Relaxed structures: amorphous Zr76Sr18Sc6 oxynitride with 20% N

A learned potential made each cell by melting and quenching, and DFT then relaxed it at 0 K.

A cell of the glass, with its volume free (N12O48Sc2Sr7Zr28), relaxed in r2SCAN+rVV10:
97
Lattice="11.0036 0 0 0 11.0036 0 0 0 11.0036" pbc="T T T"
O 0.916 1.218 0.063
Zr 0.177 5.326 0.526
N 0.487 9.265 0.492
N 8.4 9.617 0.493
Sc 4.441 10.416 0.491
O 9.032 7.019 0.575
O 4.167 4.05 0.7
Zr 2.27 8.215 0.761
N 6.38 6.316 0.96
O 6.091 0.576 1.051
O 5.832 8.926 1.2
Sr 10.063 2.261 1.423
O 9.636 4.619 1.523
Zr 9.954 8.563 1.538
N 1.513 3.998 1.609
O 3.727 6.753 1.626
O 3.257 9.563 1.902
O 0.769 7.016 2.046
Zr 8.108 5.818 2.122
Zr 7.345 10.422 2.084
Sc 3.353 4.804 2.411
Zr 5.317 7.603 2.663
O 8.245 1.117 2.781
Sr 6.005 2.305 2.761
O 7.259 4.259 3.031
O 9.334 9.704 3.206
O 0.225 1.575 3.409
O 3.443 2.841 3.356
O 9.511 7.085 3.387
O 7.03 6.825 3.648
O 6.553 9.283 3.628
Zr 1.341 3.223 3.874
O 4.642 5.783 3.89
O 2.149 5.309 4.087
Zr 0.41 6.39 4.081
Sr 1.802 9.895 4.076
O 4.061 8.283 4.207
O 5.551 0.599 4.42
Zr 9.57 0.69 4.354
O 10.718 4.49 4.508
Zr 6.346 5.01 4.733
Zr 8.237 8.368 4.71
O 5.703 3.166 5.009
Zr 3.971 1.861 5.156
O 1.55 7.616 5.179
Zr 5.143 9.769 5.238
O 8.944 2.316 5.364
Zr 3.467 6.702 5.474
O 3.348 10.898 5.513
O 8.374 10.462 5.573
N 2.077 2.577 5.653
N 0.057 0.017 5.764
O 7.898 5.358 6.008
O 6.68 8.16 5.981
O 9.568 8.11 6.245
Zr 9.522 4.041 6.261
O 5.194 5.45 6.511
Sr 6.942 1.503 6.569
O 4.165 8.125 6.824
Zr 1.003 1.393 6.919
O 10.6 5.741 7.044
O 4.512 2.268 7.119
Zr 9.78 10.081 7.116
O 5.704 10.35 7.056
O 2.552 5.618 7.236
N 10.941 3.1 7.509
Zr 4.015 4.131 7.697
Zr 6.167 8.56 7.941
Zr 6.967 5.275 7.977
N 8.272 3.713 8.111
Zr 9.796 7.227 8.189
O 8.113 9.518 8.25
O 1.847 0.287 8.368
Zr 0.899 4.719 8.411
Sr 2.342 7.947 8.376
O 11.002 8.918 8.437
Sr 4.209 0.355 8.573
N 9.952 0.498 8.748
N 7.81 6.967 8.804
O 6.594 1.17 8.909
O 2.575 3.54 9.061
N 5.334 4.582 9.133
Zr 9.664 2.602 9.188
O 0.076 6.322 9.531
O 5.3 7.364 9.501
O 6.097 9.707 9.778
Zr 7.869 10.958 9.763
Zr 0.652 10.629 9.895
N 0.135 3.747 10.2
O 2.948 9.473 10.235
O 2.598 6.554 10.402
Sr 6.092 2.702 10.564
O 8.476 1.822 10.701
Zr 4.566 5.895 10.708
O 3.77 1.328 10.85
Zr 7.131 7.879 10.767
Zr 2.28 2.764 10.985

A cell of the glass, with its volume free (N12O50Sc2Sr7Zr29), relaxed in r2SCAN+rVV10:
100
Lattice="11.033 0 0 0 11.033 0 0 0 11.033" pbc="T T T"
Sr 3.964 10.035 0.017
Zr 1.895 4.772 0.066
O 5.338 1.39 0.456
Sc 9.985 10.349 0.54
O 2.541 0.907 0.783
O 0.012 0.965 0.833
O 3.446 3.55 0.761
Sr 10.71 7.22 0.826
O 7.892 7.147 1.056
O 6.076 9.33 1.24
N 4.502 6.372 1.304
N 0.458 4.768 1.419
Zr 6.775 0.3 1.477
Sr 9.834 2.818 1.815
O 7.966 4.606 2.028
O 8.365 9.735 2.046
Zr 5.844 4.841 2.13
Zr 3.576 2.118 2.208
Zr 1.191 0.093 2.324
O 3.054 9.418 2.269
N 10.933 9.514 2.342
O 1.343 6.992 2.6
O 7.987 1.355 2.658
Zr 3.357 7.38 2.694
Zr 7.118 8.146 2.811
N 5.206 3.182 3.184
O 5.537 0.295 3.27
Zr 1.072 4.939 3.348
N 2.337 3.276 3.404
O 9.441 7.083 3.357
O 2.827 0.626 3.592
O 6.736 6.168 3.588
N 10.923 0.933 3.732
O 5.067 8.309 3.697
Zr 9.362 10.7 3.685
O 10.266 4.139 3.92
Zr 0.157 8.127 4.003
Zr 4.07 10.101 4.041
Zr 8.685 5.372 4.104
N 3.365 5.828 4.174
Zr 6.61 1.876 4.308
O 7.646 9.026 4.489
O 2.196 8.575 4.694
Zr 3.721 3.632 4.882
O 7.691 3.517 5.003
O 8.133 0.587 5.199
O 10.251 9.538 5.174
N 0.495 6.353 5.255
Sr 5.513 6.67 5.574
Sr 9.958 2.457 5.665
Sr 1.406 10.964 5.746
Zr 2.456 6.717 5.842
N 5.347 2.412 5.859
O 3.89 10.591 6.01
O 8.755 5.785 6.147
O 2.644 2.35 6.337
Zr 7.945 9.749 6.381
O 3.497 4.841 6.547
Zr 6.777 3.505 6.973
O 6.663 8.173 7.043
O 3.719 7.806 7.066
O 6.301 10.787 7.089
O 0.122 3.971 7.247
Zr 10.704 6.297 7.153
Zr 4.214 1.261 7.349
O 9.317 8.019 7.433
O 6.324 5.341 7.453
O 8.52 2.861 7.687
O 0.807 8.162 7.728
O 9.179 10.648 7.689
Zr 2.19 3.826 7.841
O 1.649 5.909 7.798
Zr 5.008 9.285 7.878
O 0.978 0.04 8.049
Zr 7.863 6.647 7.952
O 5.767 2.42 8.503
Zr 10.645 9.579 8.523
O 3.928 10.732 8.699
Sc 2.351 7.466 8.845
Sr 7.668 0.917 8.964
N 3.061 2.209 8.987
Zr 9.987 3.537 9.023
N 9.326 5.624 9.077
O 10.371 1.554 9.4
O 3.647 4.879 9.486
O 6.319 9.619 9.464
O 4.176 8.013 9.598
O 0.974 3.646 9.72
O 6.871 6.911 9.784
Zr 1.191 1.026 9.877
Zr 4.629 2.924 10.169
O 9.45 8.829 10.217
O 0.689 10.024 10.325
Zr 4.926 6.221 10.35
O 1.712 6.719 10.569
O 8.828 3.43 10.692
Zr 7.477 8.779 10.769
N 6.083 4.517 10.996
Zr 7.997 5.225 10.979
O 8.079 10.995 11.022

A cell of the glass, with its volume free (N13O49Sc3Sr6Zr29), relaxed in r2SCAN+rVV10:
100
Lattice="11.0442 0 0 0 11.0442 0 0 0 11.0442" pbc="T T T"
O 0.742 10.456 0.081
Zr 1.075 2.637 0.555
Zr 7.322 8.585 0.578
Zr 8.999 2.163 0.873
Zr 6.048 0.878 1.036
O 6.814 3.013 1.241
Zr 4.079 9.303 1.192
Sr 1.362 6.246 1.28
O 5.669 7.201 1.298
Sr 8.017 5.417 1.591
O 10.795 1.383 1.751
O 2.628 2.159 1.807
Sr 4.427 3.947 1.837
N 9.723 9.467 1.773
N 6.097 9.866 1.785
O 0.569 4.023 1.856
O 7.869 0.915 2.034
O 2.758 10.493 2.065
Zr 0.472 10.553 2.068
O 8.935 3.317 2.65
O 7.938 7.781 2.69
O 5.199 1.543 2.942
O 10.177 5.979 2.857
O 3.978 8.346 3.041
O 0.944 8.428 3.039
O 2.993 5.384 3.135
Zr 5.961 8.045 3.34
Zr 8.214 10.434 3.331
Zr 3.166 1.113 3.416
Sc 7.114 2.639 3.371
O 6.535 4.668 3.443
Sc 10.552 4.051 3.509
Zr 10.024 7.864 3.454
O 1.252 0.135 3.968
Zr 2.403 8.988 4.396
O 6.776 9.579 4.459
O 8.03 1.143 4.564
N 9.659 9.736 4.585
O 2.92 2.595 4.807
O 3.691 10.602 4.896
O 10.61 2.135 4.973
Zr 2.822 5.292 5.012
O 0.765 4.705 5.147
O 6.138 7.14 5.087
Zr 6.804 5.025 5.368
O 8.908 4.473 5.487
O 9.882 7.134 5.492
O 3.078 7.258 5.509
Zr 10.94 10.93 5.607
Sr 5.98 0.35 5.706
N 6.593 2.978 5.774
N 4.705 5.076 5.923
Zr 1.231 2.774 6.132
N 1.373 9.46 6.123
Zr 8.749 2.455 6.186
Sr 8.072 8.579 6.31
Zr 10.479 5.597 6.625
Zr 4.601 3.109 6.8
Zr 4.794 6.924 6.842
Zr 2.911 10.686 6.944
O 9.492 0.672 6.973
O 1.249 0.96 7.083
N 2.633 3.819 7.167
O 10.61 3.443 7.278
O 6.788 6.473 7.346
N 4.343 1.074 7.413
O 4.348 8.996 7.38
O 1.021 5.919 7.855
N 7.081 10.443 7.861
O 8.155 2.596 8.332
O 9.263 5.553 8.312
O 3.774 6.328 8.578
O 4.993 3.305 8.736
Sr 1.841 8.097 8.681
Zr 8.584 0.361 8.878
Zr 5.547 9.734 8.883
O 10.353 10.118 8.907
Zr 2.304 4.628 9.007
O 2.642 10.617 8.978
Zr 9.989 3.656 9.238
Sc 0.79 0.52 9.295
Zr 7.633 6.43 9.254
Zr 3.857 1.412 9.461
N 2.123 2.294 9.755
N 6.208 8.021 9.759
Zr 6.618 3.234 10.04
N 10.345 1.811 10.19
O 0.596 4.376 10.204
N 6.402 5.266 10.285
O 8.206 9.943 10.439
O 7.491 1.326 10.518
Zr 4.691 6.522 10.517
O 0.432 7.621 10.521
O 4.838 10.774 10.614
Zr 10.22 9.049 10.712
O 8.678 3.904 10.767
O 8.71 7.264 10.839
O 3.286 5.087 10.926
O 3.333 8.055 10.903
O 4.952 2.272 10.985

A cell of the glass, with its volume free (N12O50Sc2Sr7Zr29), relaxed in r2SCAN+rVV10:
100
Lattice="11.1845 0 0 0 11.1845 0 0 0 11.1845" pbc="T T T"
O 5.354 9.361 0.038
Zr 3.369 8.309 0.418
Zr 9.66 9.609 0.405
N 5.882 4.171 0.542
O 4.789 6.733 0.634
O 2.968 10.362 0.662
O 8.67 2.773 0.832
N 0.82 2.946 0.838
Zr 4.933 0.198 0.861
O 10.193 0.374 1.019
O 3.152 4.442 1.071
N 3.631 1.776 1.276
Zr 0.251 7.331 1.52
Zr 6.339 8.233 1.476
Sr 8.365 5.108 1.696
O 8.039 9.36 1.734
O 0.392 5.428 1.919
Zr 4.877 5.064 2.083
O 2.067 8.186 2.058
Zr 2.28 2.859 2.336
O 10.634 9.125 2.25
Sr 1.126 10.789 2.347
O 5.993 0.506 2.428
Sr 8.263 0.996 2.504
O 4.595 8.851 2.516
O 6.477 6.658 2.754
O 9.756 6.91 3.098
O 3.827 3.787 3.504
O 9.538 3.973 3.55
O 3.987 6.292 3.62
O 6.542 4.391 3.741
Zr 3.143 8.203 3.797
Zr 9.222 9.027 3.791
O 2.103 1.301 3.908
Zr 10.906 5.46 4.02
O 1.237 4.013 4.111
O 9.844 11.035 4.096
Sr 5.281 1.984 4.151
O 7.445 10.152 4.402
N 1.765 9.581 4.54
O 1.529 6.764 4.728
Zr 5.942 6.331 4.835
Zr 2.841 5.056 4.871
Zr 8.137 3.959 4.99
N 7.689 2.023 5.152
Sr 0.078 2.216 5.388
O 7.248 7.844 5.354
O 4.586 8.004 5.448
O 4.711 11.141 5.475
Zr 2.668 11.166 5.501
N 10.002 8.459 5.592
Zr 8.482 0.265 5.674
Zr 5.996 9.538 5.798
O 4.631 5.165 5.952
N 10.087 5.216 5.975
O 7.334 5.457 6.091
Zr 0.808 8.571 6.202
Zr 8.828 6.952 6.549
O 1.562 0.963 6.795
O 2.209 4.802 6.789
O 9.971 0.75 6.889
O 2.584 9.602 6.929
O 7.268 10.612 7.077
O 3.783 2.585 7.171
Zr 0.346 5.183 7.625
O 0.271 3.209 7.73
O 1.626 7.197 7.667
O 5.155 9.397 7.73
Zr 4.094 4.498 7.888
Zr 3.605 8.151 7.929
Sr 5.28 0.901 8.046
O 10.328 6.991 8.073
O 0.172 9.544 8.085
Zr 2.001 2.271 8.34
O 7.809 7.219 8.313
Zr 10.282 0.037 8.651
O 4.685 6.422 8.717
O 5.603 3.774 9.091
Sr 6.888 9.2 9.282
O 3.283 1.089 9.496
N 2.753 3.935 9.492
Zr 0.671 7.976 9.513
O 0.572 1.055 9.629
O 9.056 1.768 9.555
N 2.771 8.802 9.644
O 11.123 5.305 9.684
Zr 9.094 6.417 9.719
O 8.968 10.17 9.788
N 7.982 4.805 10.059
Sc 2.114 10.742 10.095
Zr 6.06 5.685 10.226
Zr 7.442 2.794 10.375
N 5.861 1.402 10.608
Zr 4.212 2.941 10.846
O 0.445 9.707 10.765
O 7.297 7.232 11.027
Sc 1.439 4.771 11.081
O 1.696 6.922 11.098
N 10.176 7.604 11.056
Zr 10.447 2.04 11.171

A cell of the glass, with its volume free (N12O48Sc2Sr7Zr28), relaxed in r2SCAN+rVV10:
97
Lattice="11.1374 0 0 0 11.1374 0 0 0 11.1374" pbc="T T T"
O 8.484 4.605 0.18
Zr 4.742 3.439 0.298
N 10.933 2.532 0.432
O 3.57 1.642 0.539
O 6.445 2.416 0.452
Zr 4.918 7.432 0.699
O 8.634 1.165 1.018
Zr 8.151 6.52 1.016
N 2.27 4.02 1.099
Zr 11.086 7.997 1.267
O 10.535 9.968 1.505
Zr 8.048 3.149 1.603
Zr 0.042 4.473 1.746
Zr 10.554 0.775 1.942
N 6.596 7.769 1.856
N 9.863 6.426 2.184
Sr 6.763 11.092 2.225
O 4.599 3.511 2.446
O 3.964 6.745 2.378
Zr 3.167 1.766 2.542
O 7.234 4.978 2.54
N 1.336 0.852 2.879
N 9.714 3.531 2.875
O 1.222 5.6 3.017
Zr 3.106 4.873 3.186
O 0.84 8.271 3.206
O 4.494 0.515 3.319
O 7.196 2.193 3.278
O 9.492 0.489 3.625
Sr 2.926 9.536 3.605
Zr 5.963 7.154 3.776
Zr 9.016 5.383 3.95
Sr 9.595 9.109 4.011
O 2.564 2.947 4.084
Sc 6.165 3.788 4.106
O 5.123 8.806 4.34
O 4.779 5.393 4.433
O 7.941 7.153 4.361
Zr 8.87 2.284 4.687
Zr 1.031 7.007 4.784
Zr 1.14 1.519 4.965
N 7.941 4.135 5.212
O 10.753 2.695 5.307
O 2.22 5.32 5.336
O 10.482 5.938 5.284
O 2.739 0.065 5.446
Zr 4.624 0.977 5.477
O 5.332 2.795 5.601
O 2.914 7.832 5.596
O 0.085 8.447 5.874
N 5.877 10.673 5.986
O 5.761 7.013 6.122
Zr 3.865 6.095 6.212
O 8.86 9.727 6.153
O 8.21 1.411 6.343
O 0.355 0.148 6.511
Zr 5.039 8.894 6.606
O 1.923 2.333 6.747
Sr 8.238 6.652 6.795
Sr 0.393 4.326 6.888
Zr 7.513 10.868 7.139
Zr 10.52 9.64 7.278
Zr 2.182 0.105 7.541
O 4.083 1.174 7.483
Sr 6.91 3.08 7.586
O 4.255 4.728 7.665
O 6.703 8.95 7.994
O 3.631 9.793 7.956
Zr 3.305 2.981 8.146
O 4.15 7.334 8.093
O 9.547 8.049 8.326
O 7.065 5.286 8.372
O 1.103 9.586 8.539
O 10.06 5.275 8.563
O 1.569 6.603 8.629
O 6.74 0.853 8.742
O 9.035 10.552 8.895
Zr 5.466 6.043 9.016
O 8.879 2.485 9.21
Zr 2.604 8.351 9.219
O 2.254 1.09 9.309
N 1.808 3.829 9.402
O 4.769 2.84 9.533
Zr 10.784 6.908 9.469
Sr 4.722 0.146 9.808
Zr 7.946 8.793 9.762
Sc 9.9 3.905 10.037
Zr 8.2 0.864 10.108
O 6.574 7.264 10.34
Zr 2.178 5.466 10.649
O 3.994 8.87 10.736
Zr 1.674 2.371 10.837
N 4.407 5.552 10.798
O 7.133 10.271 10.878
O 0.021 5.363 11.007
N 1.393 7.598 10.964
N 9.398 7.775 10.964

A cell of the glass, with its volume free (N12O48Sc2Sr7Zr28), relaxed in r2SCAN+rVV10:
97
Lattice="10.9809 0 0 0 10.9809 0 0 0 10.9809" pbc="T T T"
Zr 8.706 0.728 0.113
Sc 4.447 7.263 0.193
Zr 3.227 3.823 0.313
O 2.188 1.967 0.535
N 4.723 5.252 0.518
Zr 0.131 2.86 0.815
O 1.431 4.499 0.833
O 2.817 8.445 1.111
O 7.108 0.079 1.177
Zr 8.822 5.352 1.212
O 9.659 7.109 1.332
O 9.874 9.977 1.336
N 4.191 0.246 1.719
N 9.498 1.691 1.695
O 7.132 3.516 1.741
Sr 7.351 8.545 1.747
Zr 5.833 1.569 1.807
O 5.162 7.889 1.958
O 4.141 2.988 2.438
O 9.913 4.122 2.381
O 7.531 6.162 2.604
Sr 0.742 7.733 2.637
Zr 3.862 9.317 2.579
Zr 10.81 0.362 2.686
Zr 2.823 1.498 2.916
N 0.929 2.272 2.897
Sr 5.336 5.149 3.065
O 1.805 10.499 3.086
O 1.894 5.729 3.352
Zr 8.443 2.763 3.488
N 6.797 1.426 3.746
Zr 0.613 4.303 3.704
O 8.245 8.524 4.025
O 5.678 9.873 3.992
Zr 7.848 10.546 4.171
N 9.622 0.562 4.262
O 10.119 5.75 4.42
O 3.557 8.297 4.391
Zr 8.2 6.57 4.516
O 7.308 4.231 4.631
O 3.52 1.224 4.83
O 9.75 3.188 5.109
O 0.71 8.335 5.257
Zr 5.391 0.704 5.433
O 6.311 6.573 5.354
Zr 5.241 8.378 5.476
O 1.175 4.22 5.6
Sr 2.424 6.411 5.624
Sr 2.2 10.196 5.827
O 7.34 10.809 5.993
Zr 10.125 1.432 6.166
O 9.045 6.934 6.444
Zr 6.422 4.29 6.525
Zr 10.226 4.999 6.463
O 4.365 4.873 6.58
N 4.763 10.09 6.611
O 5.857 2.281 6.683
Zr 10.653 8.163 6.895
O 9.946 10.119 6.987
N 0.917 1.045 7.056
Sr 2.514 2.909 7.189
O 0.618 6.332 7.234
O 4.307 7.556 7.182
N 8.269 4.708 7.548
O 7.155 8.55 7.715
N 8.976 1.492 7.833
Sc 8.149 10.496 7.848
O 10.857 3.768 7.999
O 1.094 9.152 8.214
Zr 5.312 9.132 8.416
Zr 4.314 5.66 8.506
Zr 0.17 0.174 8.703
O 3.875 1.27 8.702
N 5.82 4.162 8.717
Zr 7.819 6.843 8.734
Zr 5.77 1.881 8.804
Zr 9.128 3.287 8.908
O 9.75 7.383 8.945
O 6.431 10.913 8.923
O 2.906 4.284 9.288
O 5.636 7.114 9.373
Sr 0.758 5.635 9.614
O 3.006 6.956 9.638
O 9.378 10.273 9.64
Zr 2.11 8.754 9.975
O 4.106 9.556 10.047
O 10.528 1.672 10.161
O 7.609 2.308 10.159
O 1.65 10.771 10.164
O 7.779 5.426 10.407
O 7.807 8.079 10.464
Zr 3.502 0.63 10.642
O 9.969 4.213 10.707
Zr 9.745 8.505 10.714
Zr 6.277 4.096 10.784
N 4.991 2.3 10.851
O 0.641 7.821 10.867
